Relaxed point defects in V3N2Ga2 (P-6m2)

Each is one defect in a periodic cell, named by the atoms that it adds and removes. Nearby atoms may have rearranged, and its site needn't be the most stable one. Unless it was free, the lattice is the bulk crystal's, which may come from another functional.

One Ga vacancy (Ga23N24V36, net moment 1.1 μB), relaxed in r2SCAN:
83
Lattice="0 -9.7899 0 8.527 4.8949 0 0 0 11.5237" pbc="T T T"
V 1.422 -7.356 0.003
V 2.843 -4.913 0
V 5.676 -4.923 0.001
V 1.427 -2.473 0.004
V 4.269 -2.47 0.006
V 7.105 -2.461 0.003
V 0 -0.021 0.012
V 2.851 -0.028 0.001
V 5.684 -0.018 0
V 4.258 2.425 0.006
V 7.1 2.422 0.004
N 0 -8.153 1.277
N 1.418 -5.713 1.283
N 4.263 -5.716 1.288
N 0 -3.269 1.296
N 2.844 -3.266 1.288
N 5.688 -3.267 1.295
N 1.427 -0.822 1.277
N 4.264 -0.821 1.288
N 7.109 -0.818 1.283
N 2.839 1.628 1.295
N 5.683 1.629 1.288
N 7.1 4.073 1.277
V 1.423 -8.964 2.413
V 2.845 -6.508 2.439
V 1.426 -4.084 2.445
V 4.257 -4.069 2.446
V 7.104 -4.069 2.413
V 0 -1.629 2.396
V 5.682 -1.613 2.439
V 4.27 0.826 2.446
V 7.101 0.811 2.445
V 0 -6.536 2.454
V 5.699 -6.508 2.455
V 2.828 -1.613 2.455
Ga 1.367 -7.441 4.514
Ga 4.272 -7.331 4.523
Ga 0 -4.903 4.528
Ga 2.844 -4.892 4.53
Ga 5.802 -4.877 4.516
Ga 7.16 -2.546 4.514
Ga 1.356 -2.351 4.51
Ga 4.255 -2.436 4.523
Ga 2.725 0.018 4.516
Ga 5.683 0.003 4.53
Ga 7.171 2.544 4.51
Ga 1.393 -7.344 6.983
Ga 4.25 -7.345 6.985
Ga 0 -4.876 6.989
Ga 2.842 -4.889 6.99
Ga 5.701 -4.91 6.986
Ga 4.277 -2.45 6.985
Ga 1.431 -2.415 6.98
Ga 7.134 -2.449 6.983
Ga 2.826 -0.015 6.986
Ga 5.685 0.006 6.99
Ga 7.096 2.48 6.98
Ga 0 -9.779 7.106
V 1.426 -8.961 9.108
V 0 -6.513 9.079
V 2.838 -6.524 9.071
V 5.682 -6.52 9.078
V 1.419 -4.06 9.073
V 4.27 -4.071 9.074
V 7.101 -4.066 9.108
V 0 -1.627 9.105
V 2.845 -1.625 9.078
V 5.689 -1.629 9.071
V 4.257 0.824 9.074
V 7.108 0.835 9.073
N 0 -8.156 10.25
N 1.423 -5.707 10.235
N 4.258 -5.716 10.237
N 0 -3.269 10.249
N 2.847 -3.27 10.238
N 1.425 -0.822 10.248
N 4.269 -0.821 10.237
N 7.104 -0.812 10.235
N 5.68 1.625 10.238
N 7.102 4.073 10.248
N 5.679 -3.263 10.25
N 2.848 1.632 10.25
V 0 -4.922 11.519
